Relaxed structures from a DFT study of SiH2Cl adsorbed on Si-terminated tetragonal MoSi2(112) precovered with 19.4 Mo per nm²

They can include metastable forms and reference structures, such as a clean host or a free molecule. Learned potentials proposed many of the starting structures, and made any amorphous part.

A slab (ClH2Mo48Si61), relaxed in rev-vdW-DF2 with the first 48 atoms held:
112
Lattice="12.8556 0 0 -3.222 9.6417 0 0 0 27.5" pbc="T T F"
Si 3.178 3.18 6
Si 9.606 3.18 6
Si -0.039 6.394 6
Si 6.389 6.394 6
Si 3.172 9.608 6
Si 9.6 9.608 6
Si 5.609 2.397 6.673
Si 12.036 2.397 6.673
Si 2.392 5.611 6.673
Si 8.82 5.611 6.673
Si -0.825 8.825 6.673
Si 5.603 8.825 6.673
Mo 1.581 1.583 7.321
Mo 8.009 1.583 7.321
Mo 4.793 4.797 7.321
Mo 11.22 4.797 7.321
Mo 1.576 8.011 7.321
Mo 8.004 8.011 7.321
Si 3.982 0.769 7.968
Si 10.41 0.769 7.968
Si 0.765 3.983 7.968
Si 7.193 3.983 7.968
Si 3.977 7.197 7.968
Si 10.404 7.197 7.968
Si 3.196 3.199 8.641
Si 9.624 3.199 8.641
Si -0.02 6.413 8.641
Si 6.407 6.413 8.641
Si 3.191 9.627 8.641
Si 9.619 9.627 8.641
Mo 5.597 2.385 9.289
Mo 12.024 2.385 9.289
Mo 2.38 5.599 9.289
Mo 8.808 5.599 9.289
Mo -0.836 8.813 9.289
Mo 5.591 8.813 9.289
Si 1.57 1.571 9.937
Si 7.997 1.571 9.937
Si 4.781 4.785 9.937
Si 11.209 4.785 9.937
Si 1.564 7.999 9.937
Si 7.992 7.999 9.937
Si 4 0.787 10.609
Si 10.428 0.787 10.609
Si 0.784 4.001 10.609
Si 7.212 4.001 10.609
Si 3.995 7.215 10.609
Si 10.423 7.215 10.609
Mo 3.183 3.187 11.267
Mo 9.612 3.187 11.273
Mo -0.028 6.405 11.317
Mo 6.396 6.403 11.256
Mo 3.18 9.604 11.272
Mo 9.605 9.628 11.284
Si 5.601 2.373 11.887
Si 12.013 2.399 11.926
Si 2.374 5.594 11.933
Si 8.817 5.599 11.92
Si -0.845 8.812 11.942
Si 5.582 8.806 11.902
Si 4.804 4.782 12.544
Si 8.016 8.027 12.524
Si 1.576 1.61 12.598
Si 8.023 1.581 12.567
Si 11.204 4.806 12.613
Si 1.587 8.019 12.594
Mo 4.011 0.786 13.2
Mo 10.409 0.804 13.211
Mo 0.783 4.024 13.233
Mo 7.236 3.99 13.162
Mo 4 7.188 13.231
Mo 10.412 7.225 13.227
Si 3.196 3.191 13.947
Si 6.409 6.402 13.89
Si 3.196 9.594 13.912
Si 0.003 0.006 13.96
Si -0.056 6.4 14.045
Si 9.564 3.152 14.057
Si 5.748 2.388 14.474
Si 5.586 8.793 14.538
Si -0.802 2.477 14.598
Si 8.811 5.689 14.615
Si 2.481 5.647 14.683
Si -0.768 8.89 14.727
Mo 4.989 4.714 15.107
Mo 7.981 8.12 15.06
Mo 7.989 1.451 15.245
Mo 1.536 1.684 15.193
Mo 11.143 4.796 15.214
Mo 1.661 8.126 15.208
Mo 3.961 1.23 15.931
Mo 10.444 0.864 15.973
Mo 7.459 3.951 15.979
Mo 0.78 4.257 16.067
Mo 4.265 7.016 16.097
Mo 10.372 7.343 16.064
Mo 7.006 6.346 16.558
Mo 3.169 4.039 16.678
Mo -3.171 9.599 16.673
Mo 3.131 9.552 16.731
Mo -0.132 6.752 16.762
Mo 9.757 3.184 16.875
Mo 5.791 2.452 17.066
Mo 5.594 8.871 17.07
Mo -0.508 2.393 17.21
Mo -0.598 9.282 17.282
Mo 2.277 6.367 17.397
Mo 9.327 5.57 17.538
Si -1.137 4.707 17.903
H 0.161 7.747 18.312
Cl 0.904 0.877 18.829
H 9.528 5.702 19.262

A slab (ClH2Mo48Si61), relaxed in rev-vdW-DF2 with the first 48 atoms held:
112
Lattice="12.8556 0 0 -3.222 9.6417 0 0 0 27.5" pbc="T T F"
Si 3.178 3.18 6
Si 9.606 3.18 6
Si -0.039 6.394 6
Si 6.389 6.394 6
Si 3.172 9.608 6
Si 9.6 9.608 6
Si 5.609 2.397 6.673
Si 12.036 2.397 6.673
Si 2.392 5.611 6.673
Si 8.82 5.611 6.673
Si -0.825 8.825 6.673
Si 5.603 8.825 6.673
Mo 1.581 1.583 7.321
Mo 8.009 1.583 7.321
Mo 4.793 4.797 7.321
Mo 11.22 4.797 7.321
Mo 1.576 8.011 7.321
Mo 8.004 8.011 7.321
Si 3.982 0.769 7.968
Si 10.41 0.769 7.968
Si 0.765 3.983 7.968
Si 7.193 3.983 7.968
Si 3.977 7.197 7.968
Si 10.404 7.197 7.968
Si 3.196 3.199 8.641
Si 9.624 3.199 8.641
Si -0.02 6.413 8.641
Si 6.407 6.413 8.641
Si 3.191 9.627 8.641
Si 9.619 9.627 8.641
Mo 5.597 2.385 9.289
Mo 12.024 2.385 9.289
Mo 2.38 5.599 9.289
Mo 8.808 5.599 9.289
Mo -0.836 8.813 9.289
Mo 5.591 8.813 9.289
Si 1.57 1.571 9.937
Si 7.997 1.571 9.937
Si 4.781 4.785 9.937
Si 11.209 4.785 9.937
Si 1.564 7.999 9.937
Si 7.992 7.999 9.937
Si 4 0.787 10.609
Si 10.428 0.787 10.609
Si 0.784 4.001 10.609
Si 7.212 4.001 10.609
Si 3.995 7.215 10.609
Si 10.423 7.215 10.609
Mo 3.184 3.182 11.275
Mo 9.614 3.189 11.267
Mo -0.025 6.405 11.296
Mo 6.391 6.404 11.255
Mo 3.187 9.606 11.285
Mo 9.608 9.627 11.276
Si 5.6 2.372 11.898
Si 12.018 2.39 11.934
Si 2.375 5.586 11.936
Si 8.804 5.61 11.894
Si -0.835 8.816 11.941
Si 5.584 8.801 11.915
Si 8.008 8.031 12.514
Si 1.581 1.603 12.602
Si 8.028 1.577 12.579
Si 4.806 4.78 12.557
Si 11.212 4.81 12.566
Si 1.597 8.017 12.597
Mo 7.227 4.001 13.148
Mo 4.016 0.771 13.22
Mo 10.422 0.812 13.232
Mo 0.78 4.011 13.236
Mo 3.995 7.182 13.242
Mo 10.411 7.24 13.216
Si 0.008 0 13.935
Si 3.192 3.19 13.932
Si 9.575 3.176 13.942
Si 6.374 6.398 13.936
Si 3.232 9.603 13.937
Si -0.03 6.413 13.965
Si 5.832 2.374 14.515
Si 8.769 5.765 14.499
Si 5.589 8.791 14.58
Si 11.973 2.496 14.698
Si 2.475 5.611 14.699
Si -0.777 8.851 14.736
Mo 4.989 4.656 15.137
Mo 11.097 4.932 15.142
Mo 7.981 8.133 15.058
Mo 1.5 1.697 15.235
Mo 1.699 8.117 15.212
Mo 8.072 1.467 15.274
Mo 3.944 1.42 15.948
Mo 7.676 3.989 15.944
Mo 10.478 0.796 16.061
Mo 0.701 4.251 16.064
Mo 4.293 6.954 16.097
Mo 10.28 7.299 16.149
Mo -0.155 6.841 16.629
Mo 0.1 0.073 16.712
Mo 10.166 3.182 16.704
Mo 3.074 4.011 16.735
Mo 7.246 6.274 16.651
Mo 3.238 9.458 16.777
Mo 5.856 2.724 17.098
Mo 5.64 8.723 17.119
Mo -0.317 2.347 17.378
Mo 2.198 6.325 17.353
Mo -0.668 9.259 17.351
Mo 9.513 5.478 17.556
Si 4.751 0.823 18.257
H 2.716 9.304 18.576
H 5.328 2.142 18.984
Cl 3.35 0.024 19.768

A slab (ClH2Mo48Si61), relaxed in rev-vdW-DF2 with the first 48 atoms held:
112
Lattice="12.8556 0 0 -3.222 9.6417 0 0 0 27.5" pbc="T T F"
Si 3.178 3.18 6
Si 9.606 3.18 6
Si -0.039 6.394 6
Si 6.389 6.394 6
Si 3.172 9.608 6
Si 9.6 9.608 6
Si 5.609 2.397 6.673
Si 12.036 2.397 6.673
Si 2.392 5.611 6.673
Si 8.82 5.611 6.673
Si -0.825 8.825 6.673
Si 5.603 8.825 6.673
Mo 1.581 1.583 7.321
Mo 8.009 1.583 7.321
Mo 4.793 4.797 7.321
Mo 11.22 4.797 7.321
Mo 1.576 8.011 7.321
Mo 8.004 8.011 7.321
Si 3.982 0.769 7.968
Si 10.41 0.769 7.968
Si 0.765 3.983 7.968
Si 7.193 3.983 7.968
Si 3.977 7.197 7.968
Si 10.404 7.197 7.968
Si 3.196 3.199 8.641
Si 9.624 3.199 8.641
Si -0.02 6.413 8.641
Si 6.407 6.413 8.641
Si 3.191 9.627 8.641
Si 9.619 9.627 8.641
Mo 5.597 2.385 9.289
Mo 12.024 2.385 9.289
Mo 2.38 5.599 9.289
Mo 8.808 5.599 9.289
Mo -0.836 8.813 9.289
Mo 5.591 8.813 9.289
Si 1.57 1.571 9.937
Si 7.997 1.571 9.937
Si 4.781 4.785 9.937
Si 11.209 4.785 9.937
Si 1.564 7.999 9.937
Si 7.992 7.999 9.937
Si 4 0.787 10.609
Si 10.428 0.787 10.609
Si 0.784 4.001 10.609
Si 7.212 4.001 10.609
Si 3.995 7.215 10.609
Si 10.423 7.215 10.609
Mo 3.186 3.186 11.275
Mo 9.61 3.188 11.27
Mo -0.031 6.405 11.284
Mo 6.393 6.403 11.258
Mo 3.184 9.603 11.277
Mo 9.609 9.626 11.275
Si 5.599 2.373 11.902
Si 12.016 2.392 11.932
Si 2.37 5.592 11.941
Si 8.801 5.606 11.907
Si -0.841 8.81 11.943
Si 5.584 8.803 11.913
Si 8.008 8.026 12.526
Si 1.584 1.609 12.59
Si 8.023 1.565 12.578
Si 4.805 4.785 12.565
Si 11.22 4.817 12.557
Si 1.591 8.024 12.58
Mo 4.013 0.794 13.214
Mo 10.428 0.801 13.22
Mo 0.774 4.02 13.236
Mo 7.228 3.998 13.171
Mo 4.009 7.187 13.238
Mo 10.399 7.239 13.233
Si -0.005 0.018 13.937
Si 3.19 3.216 13.946
Si 6.387 6.402 13.928
Si 9.565 3.173 13.952
Si -0.026 6.431 14
Si 3.2 9.574 13.965
Si 5.82 2.378 14.508
Si 8.778 5.705 14.567
Si 5.606 8.802 14.569
Si 11.988 2.514 14.672
Si 2.447 5.648 14.695
Si -0.848 8.858 14.685
Mo 11.124 4.921 15.113
Mo 8.026 8.104 15.09
Mo 8.075 1.476 15.229
Mo 1.499 1.71 15.215
Mo 4.982 4.697 15.16
Mo 1.558 8.087 15.166
Mo 3.962 1.376 15.906
Mo 10.545 0.765 16.03
Mo 7.572 3.931 15.996
Mo 0.784 4.184 16.102
Mo 4.266 7.037 16.08
Mo 10.29 7.28 16.18
Mo 7.185 6.279 16.617
Mo 0.215 0.051 16.714
Mo 10.162 3.134 16.658
Mo 3.13 4.108 16.744
Mo -0.223 6.508 16.796
Mo 3.143 9.464 16.76
Mo 5.811 2.402 17.131
Mo 5.621 8.805 17.103
Mo -0.158 8.992 17.189
Mo 2.141 6.502 17.345
Mo -0.339 2.279 17.368
Mo 9.483 5.402 17.49
Si 4.908 0.456 18.668
H 3.256 0.265 18.817
H 4.961 2.111 18.833
Cl 5.28 0.034 20.696
